Relaxed point defects in AgPt4Sn5 (Cmcm)

Each is one defect in a periodic cell, named by the atoms that it adds and removes. Nearby atoms may have rearranged, and its site needn't be the most stable one. Unless it was free, the lattice is the bulk crystal's, which may come from another functional.

One interstitial H atom (Ag4HPt16Sn20), relaxed in r2SCAN with the lattice free:
41
Lattice="10.5435 -3.5457 -0.0385 -10.5572 -3.6422 -5.4489 21.1605 7.3036 -0.1031" pbc="T T T"
Pt -2.251 -3.654 -5.462
Sn 12.856 2.522 -4.404
Sn 2.249 -1.197 -4.168
Sn 6.373 -1.147 -4.154
Sn 14.783 -1.112 -4.183
Sn 10.586 -0.984 -4.183
Sn 8.357 2.42 -4.161
Sn 16.902 2.48 -4.174
Sn 4.215 -4.746 -4.142
Sn -0.019 -4.642 -4.094
Sn -2.229 -1.237 -4.112
Ag 21.1 0.116 -2.85
Pt 14.815 3.67 -2.853
Pt 6.28 -3.559 -2.777
Pt 2.138 -3.543 -2.768
Ag 0.007 -0.008 -2.764
Pt 4.287 0.006 -2.795
Pt 8.47 0.054 -2.775
Pt 16.848 0.093 -2.826
Pt 12.71 0.16 -2.822
H 11.853 1.616 -2.768
Pt 19 3.706 -2.832
Sn 12.79 -2.26 -1.517
Sn 18.878 1.336 -1.459
Sn 23.339 1.354 -1.529
Sn 21.135 4.762 -1.469
Sn 16.906 4.883 -1.47
Sn 4.211 -2.371 -1.396
Sn 8.306 -2.342 -1.419
Sn 6.357 1.251 -1.449
Sn 14.779 1.288 -1.419
Sn 10.459 1.113 -1.233
Ag 10.525 -3.507 -0.06
Pt 12.676 0.035 -0.056
Pt 4.326 0.09 -0.062
Pt 16.855 0.1 -0.078
Ag 21.114 0.145 -0.097
Pt 14.833 3.694 -0.092
Pt 18.987 3.702 -0.087
Pt 23.296 3.693 -0.131
Pt 27.426 3.735 -0.127
